Relaxed structures from a DFT study of these cases:
- an O vacancy near the interface of amorphous Al2O3 on amorphous InGaZn4O7
- an O vacancy with 2 N in place of 2 O beside it near the interface of amorphous Al2O3 on amorphous InGaZn4O7

They can include metastable forms and reference structures, such as a clean host or a free molecule. Learned potentials proposed many of the starting structures, and made any amorphous part.

A periodic cell (Al52Ga11In11N2O152Zn44, charge +4, net moment 2 μB), relaxed in r2SCAN:
272
Lattice="11 0 0 0 11 0 0 0 25.5228" pbc="T T T"
Al 3.622 1.363 0.047
Zn 3.549 4.38 0.065
Zn 0.553 1.33 0.224
O 5.516 3.921 0.186
O 8.556 7.744 0.174
Al 10.691 4.564 0.369
Zn 2.238 7.001 0.423
Zn 5.092 8.652 0.4
Ga 6.635 0.495 0.521
Zn 10.506 7.901 0.453
O 6.982 9.721 0.59
In 7.557 5.813 0.693
O 3.213 8.861 0.793
Zn 8.608 2.317 1.406
O 2.987 5.595 1.437
O 6.016 7.199 1.43
O 3.918 1.916 1.703
O 10.413 1.568 1.832
O 6.86 1.373 2.119
O 7.755 3.981 2.081
O 0.889 7.607 2.083
In 7.741 8.448 2.132
O 10.855 4.46 2.163
In 5.704 3.196 2.271
Zn 4.465 6.516 2.364
Zn 1.352 5.694 2.577
O 8.707 6.602 2.576
Zn 2.38 8.902 2.626
Zn 10.689 10.894 2.756
Ga 3.054 0.964 3.047
O 9.543 9.354 2.96
O 1.668 10.692 3.007
Zn 0.331 2.766 3.177
O 4.892 4.881 3.311
Zn 10.486 7.668 3.494
In 8.95 4.811 3.637
O 3.814 7.91 3.604
O 6.964 9.584 3.67
Zn 6.325 0.599 3.827
O 4.404 10.973 3.799
O 2.144 2.399 3.885
O 5.436 2.493 4.402
O 1.965 5.462 4.438
Zn 5.252 8.981 4.428
In 3.458 3.855 4.62
Ga 8.672 10.014 4.606
O 10.209 3.367 4.734
O 10.317 0.167 4.779
Zn 5.761 5.778 4.805
O 0.97 8.395 4.808
O 9.961 6.338 5.036
Zn 2.641 7.289 5.049
Zn 1.113 10.345 5.039
O 7.687 0.451 5.335
O 7.573 5.014 5.275
O 6.381 7.402 5.554
Zn 4.338 0.584 5.663
In 0.385 4.863 5.728
Zn 9.409 1.596 5.843
Ga 8.156 6.876 5.889
O 8.938 8.671 5.854
O 2.461 0.255 6.137
O 4.66 4.683 6.069
In 6.447 3.268 6.152
O 5.04 9.782 6.212
In 10.812 8.015 6.543
Zn 1.442 1.724 6.656
O 1.828 3.611 6.668
O 3.314 7.719 6.799
Zn 6.666 10.777 6.872
O 5.438 1.465 7.064
O 8.188 2.457 7.131
Zn 5.373 8.13 7.192
Zn 2.906 9.621 7.341
O 0.583 6.204 7.413
O 10.751 1.521 7.518
O 0.889 9.409 7.571
O 8.691 6.839 7.728
Zn 4.665 5.133 7.93
O 6.217 4.024 8.227
Zn 2.352 6.849 8.175
Zn 9.694 2.858 8.448
O 6.801 9.612 8.409
Zn 4.204 1.209 8.525
Ga 1.95 3.82 8.514
O 5.589 6.763 8.533
Zn 0.126 10.883 8.495
Zn 6.929 2.275 8.692
Zn 7.277 5.632 8.727
Zn 10.232 5.742 8.832
O 3.86 10.334 8.927
O 2.677 2.231 9.05
O 3.091 5.152 9.082
In 8.36 8.448 9.125
O 8.793 4.482 9.223
O 0.385 4.023 9.435
O 9.548 10.13 9.585
O 5.671 1.384 9.939
O 2.414 7.734 9.851
Zn 5.698 10.224 9.979
O 8.588 2.035 10.067
O 1.182 0.023 10.184
O 10.33 7.128 10.22
Zn 5.562 7.317 10.37
O 7.532 7.053 10.463
Ga 8.517 0.31 10.659
In 2.854 9.656 10.671
Ga 8.399 3.744 10.886
Ga 1.003 7.299 10.869
In 2.11 1.739 10.985
Zn 3.537 5.203 10.999
O 4.765 8.886 11.197
Zn 10.827 10.006 11.164
O 7.175 10.312 11.286
Ga 5.424 2.443 11.383
O 6.652 3.833 11.412
Zn 0.335 4.383 11.363
O 3.778 3.324 11.703
O 9.523 4.875 11.848
Zn 8.956 6.89 11.802
O 1.657 5.81 11.942
O 3.274 0.346 11.995
O 4.929 6.157 11.956
O 1.089 8.796 11.95
O 9.658 0.207 12.149
O 0.63 2.619 12.194
Zn 6.431 5.254 12.75
Zn 4.815 7.943 12.894
O 9.27 8.441 12.931
Ga 10.126 1.724 12.995
Zn 7.773 9.647 12.985
O 5.578 1.55 13.097
O 8.551 2.683 13.197
Al 4 0.7 13.532
Al 1.972 6.43 13.592
Zn 0.003 8.757 13.605
Zn 4.189 3.592 13.689
O 3.05 7.796 13.705
Zn 9.248 4.587 13.775
O 7.916 6.014 13.776
Ga 7.039 2.157 14.147
O 6.342 8.417 14.076
Zn 1.38 2.691 14.198
O 3.182 2.053 14.327
O 6.114 3.904 14.328
O 0.527 6.935 14.441
O -0.001 1.328 14.518
O 10.929 4.109 14.517
N 3.117 5.196 14.502
O 4.165 10.172 14.493
O 7.17 10.827 14.559
O 1.226 9.786 14.771
Al 2.811 9.021 14.932
Al 7.404 7.249 14.96
Al 5.795 9.842 15.228
Al 0.24 0.002 15.583
N 3.305 5.408 15.742
O 7.787 1.926 15.9
Al 10.634 7.03 15.907
O 8.931 7.701 15.94
O 9.593 10.36 15.903
Al 8.058 0.213 16.04
Al 6.198 4.557 16.009
O 6.297 6.341 16.058
Al 10.953 3.969 16.235
O 1.585 3.175 16.387
O 4.878 3.328 16.503
O 2.99 8.22 16.514
O 5.433 0.188 16.607
O 6.424 8.884 16.636
Al 3.201 3.767 16.77
O 10.35 5.568 16.801
O 7.71 4.285 16.873
O 0.188 8.315 17.02
O 0.763 0.468 17.122
Al 9.542 9.035 17.07
O 10.005 3.032 17.312
Al 5.069 1.724 17.392
Al 3.364 6.44 17.512
Al 8.149 2.641 17.554
Al 1.488 1.879 17.674
Al 8.792 5.403 17.71
Al 6.308 7.404 17.716
Al 1.788 8.659 17.831
O 7.774 10.906 17.774
O 3.297 1.631 17.891
Al 6.122 10.197 18.004
O 3.015 4.728 18.166
O 6.416 2.449 18.324
O 4.942 6.442 18.347
O 7.755 6.626 18.427
O 2.261 7.178 18.619
O 9.47 9.446 18.755
O 2.271 10.052 18.783
O 8.921 1.88 19.041
O 5.775 8.77 18.996
O 1.13 2.868 19.068
O 5.155 0.285 19.248
Al 10.265 3.092 19.221
O 9.158 4.574 19.235
Al 8.991 0.145 19.307
Al 3.362 0.363 19.257
Al 5.866 3.141 19.83
Al 2.513 4.152 19.804
O 6.465 4.773 20.087
O 1.047 5.31 20.103
Al 5.143 5.947 20.078
O 0.712 8.44 20.114
Al 9.987 8.521 20.128
O 4.048 3.084 20.153
O 10.706 0.272 20.29
Al 8.125 5.645 20.252
Al 1.934 6.971 20.367
O 9.224 7.046 20.47
Al 1.199 10.153 20.453
Al 4.968 8.645 20.582
O 7.774 10.795 20.573
O 3.538 5.581 20.657
O 2.485 0.407 20.783
Al 6.156 0.37 20.935
O 10.491 3.047 21.029
O 3.247 8.333 20.967
O 6.025 2.101 21.224
O 5.828 7.179 21.153
Al 0.483 4.422 21.49
O 5.252 10.015 21.608
Al 10.749 1.431 21.723
O 9.552 9.204 21.694
Al 4.368 2.615 21.906
O 2.154 3.805 21.942
O 8.377 5.565 22.077
O 1.795 6.654 22.16
Al 9.016 7.311 22.24
Al 8.408 10.467 22.273
O 0.966 10.074 22.368
O 9.228 1.118 22.544
Al 3.276 5.353 22.539
Al 2.374 0.321 22.595
O 4.003 1.129 22.756
O 4.719 4.108 22.819
Al 2.941 8.08 22.769
O 1.107 1.632 22.924
O 6.825 0.306 22.968
O 10.754 4.835 23.033
O 7.605 7.988 22.985
O 4.198 6.845 23.14
Al 5.959 7.239 23.1
O 10.43 7.502 23.305
O 7.535 3.387 23.415
Al 8.931 4.586 23.405
Al 10.622 9.322 23.415
Al 5.06 10.549 23.4
O 3.255 9.846 23.488
Al 7.882 1.663 23.558
Al 0.81 6.363 23.708
Al 1.658 3.259 23.772
O 8.962 9.95 23.936
Al 6.035 4.243 24.03
O 2.264 5.064 24.066
O 5.732 8.877 24.092
O 6.544 5.904 24.205
O 1.936 7.862 24.256
Al 7.694 8.89 24.58
O 3.072 2.74 24.702
Al 2.123 9.581 25.035
O 5.045 0.418 25.088
O 0.425 3.156 25.117
O 0.302 9.548 25.114
O 9.064 4.706 25.18
O 8 1.467 25.277
O 2.178 0.34 25.49
O 0.344 6.138 25.461

A periodic cell (Al52Ga11In11N2O152Zn44, charge -1, net moment 1 μB), relaxed in r2SCAN:
272
Lattice="11 0 0 0 11 0 0 0 25.5228" pbc="T T T"
O 2.167 0.345 0.015
Al 3.611 1.371 0.076
Zn 3.558 4.401 0.07
O 5.501 3.875 0.166
O 8.559 7.781 0.178
Zn 0.544 1.339 0.266
Al 10.7 4.579 0.353
Zn 2.215 7.018 0.44
Zn 5.077 8.665 0.433
Ga 6.636 0.541 0.539
Zn 10.506 7.918 0.473
O 7.003 9.771 0.608
In 7.577 5.828 0.686
O 3.192 8.876 0.814
O 2.984 5.616 1.448
O 6.008 7.217 1.443
Zn 8.601 2.356 1.475
O 3.928 1.919 1.719
O 10.398 1.588 1.85
O 6.839 1.42 2.142
O 7.719 4.026 2.086
O 10.865 4.495 2.128
O 0.872 7.625 2.07
In 7.742 8.464 2.143
In 5.651 3.233 2.311
Zn 4.455 6.535 2.4
O 8.725 6.621 2.538
Zn 1.349 5.71 2.619
Zn 2.347 8.933 2.684
Zn 10.712 10.925 2.817
O 9.531 9.385 2.964
O 1.659 10.721 3.033
Ga 3.028 0.996 3.078
Zn 0.332 2.822 3.176
O 4.856 4.907 3.368
Zn 10.498 7.715 3.534
O 3.787 7.923 3.637
In 8.93 4.87 3.661
O 6.937 9.588 3.667
Zn 6.306 0.602 3.826
O 2.146 2.482 3.815
O 4.402 10.992 3.772
O 5.35 2.503 4.473
O 1.913 5.516 4.484
Zn 5.21 9.033 4.464
Ga 8.642 10.057 4.613
O 10.2 3.438 4.689
In 3.381 3.902 4.741
O 10.268 0.209 4.781
O 0.949 8.431 4.804
Zn 5.677 5.897 4.857
O 9.941 6.389 5.064
Zn 2.604 7.324 5.113
O 7.518 5.157 5.24
O 7.63 0.471 5.33
Zn 1.033 10.402 5.255
Zn 4.353 0.752 5.633
O 6.321 7.507 5.626
Zn 9.442 1.685 5.794
In 0.335 4.896 5.822
O 8.915 8.722 5.849
Ga 8.105 6.956 5.934
O 2.498 0.426 6.118
In 6.444 3.386 6.137
O 4.646 4.768 6.122
O 4.944 9.882 6.205
In 10.774 8.028 6.581
O 1.853 3.719 6.714
O 8.221 2.65 6.918
O 3.284 7.746 6.863
Zn 6.606 10.856 6.871
Zn 1.528 1.785 6.992
O 5.442 1.544 7.154
Zn 5.351 8.263 7.298
O 0.859 9.631 7.285
Zn 2.938 9.702 7.263
O 10.698 1.6 7.524
O 0.54 6.28 7.522
O 8.696 6.95 7.759
Zn 4.69 5.214 8.013
O 6.271 4.132 8.209
Zn 9.564 2.963 8.341
Zn 2.358 6.864 8.277
O 6.681 9.673 8.377
Zn 0.12 10.937 8.499
Zn 4.12 1.143 8.582
Ga 1.978 3.917 8.603
O 5.629 6.842 8.588
Zn 6.655 2.308 8.677
Zn 7.333 5.734 8.786
O 2.525 2.175 8.874
O 3.884 10.247 8.891
Zn 10.332 5.804 9.08
In 8.251 8.586 9.115
O 3.15 5.197 9.177
O 8.825 4.581 9.303
O 9.594 10.118 9.475
O 0.439 4.108 9.554
O 8.3 2.049 9.704
O 2.219 7.732 9.926
O 5.504 1.356 10.005
Zn 5.702 10.286 10.106
O 1.286 10.967 10.061
Ga 8.65 0.443 10.505
O 7.593 7.201 10.499
Zn 5.606 7.312 10.468
O 10.371 6.821 10.746
In 2.868 9.612 10.653
Ga 8.294 3.605 10.79
In 2.079 1.716 10.963
Ga 1.037 7.312 11.234
O 7.333 10.412 11.176
Zn 3.479 5.104 11.252
O 4.785 8.879 11.271
Zn 10.858 10.185 11.271
O 10.127 0.973 11.434
O 6.585 3.783 11.39
Ga 5.317 2.42 11.487
O 3.651 3.198 11.495
Zn 0.313 4.369 11.528
O 3.317 0.284 11.921
O 4.968 6.133 11.961
Zn 8.896 7.44 11.997
O 1.219 8.974 12.029
O 9.495 3.876 12.099
O 1.698 5.749 12.166
O 0.963 2.722 12.361
O 9.452 9.251 12.629
Zn 6.429 5.192 12.784
Ga 10.067 2.034 13.01
Zn 4.762 7.839 12.998
Zn 7.985 10.479 13.029
O 8.264 1.501 13.182
O 5.465 1.586 13.18
O 8.049 6.323 13.428
Al 4.054 0.46 13.472
Zn 0.087 9.143 13.669
Al 1.671 6.379 13.877
O 0.083 7.218 13.929
O 2.973 7.568 13.859
Zn 8.951 4.621 13.977
O 0.07 0.775 14.098
Zn 1.441 2.222 14.18
O 6.258 8.275 14.188
O 7.037 3.994 14.301
Ga 7.025 2.054 14.416
O 10.391 3.385 14.43
O 4.241 9.933 14.417
O 3.151 1.499 14.517
Zn 4.216 3.074 14.469
O 7.119 10.699 14.81
Al 7.537 7.257 14.884
Al 2.908 8.879 14.997
O 1.362 9.672 15.158
Al 5.814 9.611 15.337
N 4.353 4.745 15.372
N 1.277 5.609 15.5
Al 0.307 0.027 15.637
Al 10.722 6.846 15.632
O 9.015 7.856 15.731
O 5.651 2.396 15.774
Al 6.176 4.504 15.846
Al 0.035 4.152 15.865
O 8.226 1.802 15.985
O 9.658 5.476 15.973
O 6.662 6.245 16.041
Al 8.2 0.099 16.127
O 1.671 3.137 16.057
Al 2.701 4.611 16.08
O 9.739 10.308 16.082
O 3.181 8.098 16.592
O 5.214 10.764 16.736
O 6.564 8.727 16.765
O 0.225 7.992 17.045
Al 9.663 8.836 17.034
O 0.7 0.788 17.086
Al 5.007 1.467 17.104
O 7.456 4.055 17.131
O 10.293 3.659 17.372
Al 1.731 2.06 17.461
Al 7.828 2.393 17.591
Al 8.906 4.994 17.572
Al 3.58 6.592 17.621
Al 6.594 7.167 17.643
O 3.379 1.471 17.84
O 3.001 4.9 17.817
Al 1.792 8.537 17.751
O 7.676 10.936 17.841
Al 6.128 9.991 18.078
O 6.159 2.192 18.327
O 5.144 6.379 18.368
O 8.003 6.417 18.377
O 2.445 7.261 18.738
O 9.483 9.406 18.701
O 2.105 9.997 18.686
O 9.074 1.869 18.795
O 1.331 2.959 18.916
Al 3.311 0.229 19.148
Al 10.411 3.131 19.073
Al 8.998 0.139 19.232
O 5.981 8.619 19.158
O 9.261 4.504 19.34
Al 2.554 4.254 19.445
O 5.057 10.976 19.368
Al 5.745 3.119 19.745
O 3.971 3.2 20.043
O 6.497 4.699 20.077
O 1.16 5.296 20.093
Al 8.208 5.611 20.146
Al 5.243 5.935 20.12
Al 9.966 8.523 20.123
O 0.694 8.377 20.192
O 10.672 0.213 20.268
Al 2.011 6.984 20.413
Al 1.164 10.112 20.391
O 9.171 7.08 20.484
O 3.588 5.631 20.614
O 7.778 10.924 20.566
O 2.466 0.334 20.716
Al 5.053 8.637 20.651
Al 6.079 0.356 20.859
O 10.688 2.939 20.897
O 3.305 8.373 21.036
O 5.855 2.074 21.15
O 5.849 7.132 21.268
Al 0.63 4.311 21.433
Al 10.785 1.376 21.69
O 9.501 9.231 21.684
O 5.367 9.975 21.722
Al 4.185 2.68 21.83
O 2.277 3.732 22.047
O 8.399 5.547 22.062
O 1.854 6.634 22.179
Al 8.985 7.287 22.235
O 0.943 10.079 22.346
Al 8.397 10.534 22.253
Al 2.372 0.295 22.542
Al 3.311 5.35 22.546
O 9.261 1.164 22.552
O 3.955 1.15 22.716
O 4.74 4.115 22.793
Al 2.983 8.09 22.81
O 1.115 1.604 22.922
O 6.853 0.358 23.04
O 10.822 4.761 22.954
O 7.618 7.955 23.057
O 4.208 6.841 23.211
Al 5.972 7.224 23.155
O 10.444 7.489 23.251
O 7.56 3.383 23.408
Al 8.98 4.564 23.358
Al 10.604 9.317 23.382
Al 5.083 10.591 23.422
O 3.255 9.867 23.51
Al 7.925 1.677 23.602
Al 0.828 6.356 23.684
Al 1.665 3.249 23.79
O 8.959 9.978 23.919
Al 6.042 4.215 24.016
O 2.277 5.079 24.093
O 5.741 8.886 24.143
O 6.536 5.877 24.243
O 1.936 7.878 24.259
Al 7.694 8.928 24.592
O 3.061 2.742 24.738
Al 2.11 9.598 25.046
O 5.042 0.448 25.098
O 0.417 3.154 25.114
O 9.089 4.727 25.133
O 0.289 9.55 25.085
O 8.027 1.504 25.324
O 0.332 6.155 25.424

A periodic cell (Al52Ga11In11N2O152Zn44), relaxed in r2SCAN:
272
Lattice="11 0 0 0 11 0 0 0 25.5228" pbc="T T T"
Zn 3.586 4.377 0.05
Al 3.659 1.332 0.056
Zn 0.591 1.304 0.241
O 5.541 3.88 0.167
O 8.589 7.73 0.169
Al 10.736 4.543 0.337
Zn 2.262 6.981 0.403
Zn 10.542 7.886 0.436
Zn 5.112 8.619 0.394
Ga 6.671 0.491 0.535
O 7.04 9.722 0.584
In 7.598 5.797 0.675
O 3.232 8.836 0.795
Zn 8.626 2.312 1.438
O 3.001 5.587 1.435
O 6.026 7.181 1.433
O 3.959 1.873 1.71
O 10.428 1.554 1.831
O 6.876 1.369 2.134
O 7.759 3.985 2.075
O 10.88 4.454 2.122
O 0.875 7.607 2.082
In 7.752 8.44 2.131
In 5.699 3.201 2.286
Zn 4.459 6.528 2.387
Zn 1.35 5.698 2.575
O 8.704 6.589 2.554
Zn 2.359 8.92 2.633
Zn 10.716 10.894 2.815
O 9.531 9.364 2.953
O 1.663 10.695 3.008
Ga 3.034 0.965 3.062
Zn 0.312 2.782 3.177
O 4.857 4.885 3.325
Zn 10.478 7.688 3.532
O 3.784 7.919 3.618
O 6.931 9.594 3.635
In 8.908 4.832 3.67
O 4.38 0 3.842
O 2.144 2.448 3.8
Zn 6.28 0.641 3.871
O 5.475 2.532 4.385
O 1.928 5.491 4.444
Zn 5.252 8.969 4.454
Ga 8.613 10.034 4.593
O 10.164 3.381 4.701
In 3.394 3.866 4.661
O 10.24 0.189 4.784
Zn 5.695 5.778 4.841
O 0.885 8.393 4.851
O 9.927 6.315 5.041
Zn 2.575 7.337 5.07
O 7.524 5.053 5.293
Zn 0.946 10.334 5.285
O 7.638 0.451 5.362
O 6.295 7.409 5.582
Zn 4.261 0.531 5.728
In 0.344 4.856 5.745
O 8.87 8.645 5.773
Zn 9.379 1.614 5.903
Ga 8.063 6.889 5.949
O 4.598 4.69 6.092
O 2.398 0.286 6.184
In 6.401 3.27 6.19
O 5.068 9.795 6.204
In 10.684 7.962 6.603
O 1.787 3.634 6.655
O 3.217 7.804 6.822
Zn 6.63 10.829 6.937
Zn 1.489 1.702 7.03
O 5.358 1.49 7.061
O 8.131 2.49 7.143
Zn 5.323 8.207 7.27
O 0.52 6.196 7.439
O 0.677 9.579 7.394
Zn 2.743 9.648 7.434
O 10.651 1.574 7.554
O 8.696 6.939 7.757
Zn 4.618 5.146 7.974
O 6.178 4.067 8.214
Zn 2.299 6.847 8.186
O 6.721 9.617 8.443
Zn 9.605 2.921 8.535
Ga 1.873 3.904 8.523
O 5.523 6.788 8.542
Zn 4.149 1.273 8.58
Zn 10.935 10.92 8.571
Zn 6.877 2.356 8.791
O 2.472 2.19 8.868
Zn 7.204 5.649 8.93
Zn 10.123 5.763 8.916
O 3.794 10.373 8.908
O 3.03 5.202 9.089
In 8.312 8.531 9.265
O 0.299 4.077 9.427
O 8.699 4.498 9.371
O 9.452 10.223 9.688
O 2.21 7.878 9.755
O 5.564 1.442 9.963
O 8.459 2.06 10.042
Zn 5.643 10.311 10.043
O 1.097 0.075 10.153
O 10.248 7.18 10.262
Zn 5.447 7.365 10.379
O 7.429 7.103 10.487
In 2.772 9.726 10.674
Ga 8.498 0.446 10.892
Ga 0.926 7.396 10.934
In 1.979 1.807 10.974
Ga 8.249 3.641 11.119
Zn 3.354 5.168 11.122
O 4.675 8.931 11.215
O 6.438 3.973 11.299
Zn 10.75 10.114 11.299
O 7.123 10.379 11.316
Ga 5.256 2.535 11.428
O 3.543 3.266 11.419
Zn 0.134 4.497 11.393
O 3.223 0.394 11.922
O 1.53 5.871 11.919
O 4.783 6.209 11.9
Zn 8.87 6.972 11.896
O 9.335 4.915 11.955
O 1.116 8.913 11.962
O 9.774 0.482 12.205
O 0.558 2.785 12.165
O 9.297 8.77 12.643
Zn 6.281 5.371 12.736
O 8.224 2.471 12.847
Zn 4.637 7.92 12.916
Zn 7.623 9.65 13.013
O 5.516 1.607 13.058
Ga 10.032 2.029 13.254
Al 3.975 0.706 13.461
O 7.837 6.435 13.607
Zn 10.945 8.96 13.607
Al 1.672 6.269 13.725
O 2.912 7.565 13.775
Zn 8.704 4.73 13.885
Zn 1.494 2.958 13.985
O 6.188 8.446 14.068
O 3.15 2.023 14.238
O 0.193 7.122 14.204
Ga 6.914 2.241 14.265
O 6.641 4.173 14.279
O 0.293 1.337 14.387
O 4.115 10.132 14.409
Zn 4.276 3.517 14.535
O 9.998 3.57 14.484
O 7.114 10.742 14.635
N 1.506 4.829 14.802
O 1.277 9.771 14.833
Al 2.807 8.925 14.878
Al 7.385 7.455 15.018
Al 5.711 9.791 15.275
Al 0.405 0.123 15.572
O 5.532 2.51 15.712
O 8.103 1.844 15.799
Al 10.562 7.066 15.793
Al 10.923 3.971 15.916
N 4.287 4.983 15.881
O 8.973 7.922 15.883
O 9.762 10.421 15.862
Al 8.173 0.141 15.966
Al 6.134 4.659 15.983
O 6.636 6.363 16.133
Al 2.586 4.354 16.203
O 1.441 3.017 16.409
O 3.124 8.134 16.445
O 10.198 5.571 16.528
O 6.489 8.763 16.615
O 5.304 10.901 16.697
O 7.53 4.179 17.03
O 0.292 8.21 17
Al 9.731 9.102 17.035
Al 5.066 1.591 17.111
O 0.797 0.468 17.195
O 9.937 3.306 17.311
Al 8.148 2.558 17.441
Al 3.648 6.329 17.411
Al 1.67 1.851 17.656
Al 8.894 5.123 17.673
Al 6.531 7.273 17.739
O 7.833 10.807 17.705
Al 1.93 8.524 17.752
O 3.422 1.466 17.888
O 2.802 4.773 17.912
Al 6.207 10.046 17.996
O 6.316 2.259 18.225
O 5.13 6.33 18.382
O 7.935 6.461 18.47
O 2.546 7.15 18.606
O 9.587 9.424 18.742
O 2.315 9.934 18.737
O 9.002 1.817 18.913
O 6.028 8.62 19.038
O 1.217 2.818 19.061
Al 10.334 3.064 19.137
Al 3.461 0.205 19.18
Al 9.054 0.102 19.256
O 9.304 4.54 19.332
O 5.214 10.994 19.34
Al 2.519 4.138 19.541
Al 5.85 3.057 19.698
O 4.043 3.119 20.056
O 6.537 4.648 20.085
O 1.145 5.268 20.087
Al 5.245 5.85 20.097
O 0.803 8.349 20.113
Al 10.079 8.476 20.116
Al 8.208 5.619 20.189
O 10.775 0.212 20.282
Al 2.091 6.916 20.317
Al 1.279 10.083 20.376
O 9.288 7.032 20.494
O 3.598 5.55 20.613
Al 5.11 8.582 20.571
O 7.85 10.803 20.562
O 2.574 0.316 20.723
Al 6.185 0.295 20.887
O 10.58 2.968 20.987
O 3.375 8.306 20.967
O 5.981 2.027 21.122
O 5.912 7.085 21.187
Al 0.581 4.335 21.443
Al 10.823 1.375 21.691
O 9.617 9.191 21.683
O 5.406 9.906 21.675
Al 4.347 2.602 21.81
O 2.228 3.74 22.013
O 8.409 5.542 22.07
O 1.884 6.621 22.136
Al 9.057 7.27 22.233
O 1.054 10 22.335
Al 8.472 10.461 22.253
Al 2.444 0.263 22.531
Al 3.324 5.308 22.508
O 9.306 1.098 22.554
O 4.046 1.106 22.712
Al 3.016 8.048 22.746
O 4.77 4.061 22.784
O 1.173 1.557 22.907
O 6.895 0.3 22.989
O 10.82 4.793 22.98
O 7.66 7.952 23.001
O 4.256 6.801 23.148
Al 6.018 7.193 23.097
O 10.486 7.465 23.285
O 7.59 3.348 23.401
Al 8.994 4.55 23.361
Al 10.68 9.285 23.367
Al 5.132 10.527 23.395
O 3.327 9.823 23.488
Al 7.957 1.633 23.571
Al 0.873 6.33 23.667
Al 1.715 3.211 23.758
O 9.017 9.923 23.919
Al 6.074 4.193 24.003
O 2.321 5.05 24.075
O 5.791 8.838 24.118
O 6.581 5.856 24.213
O 1.995 7.841 24.231
Al 7.738 8.88 24.571
O 3.108 2.71 24.723
Al 2.167 9.559 25.01
O 5.088 0.401 25.083
O 0.46 3.121 25.09
O 9.113 4.69 25.142
O 0.348 9.518 25.077
O 8.048 1.458 25.296
O 0.385 6.121 25.427
O 2.215 0.308 25.511
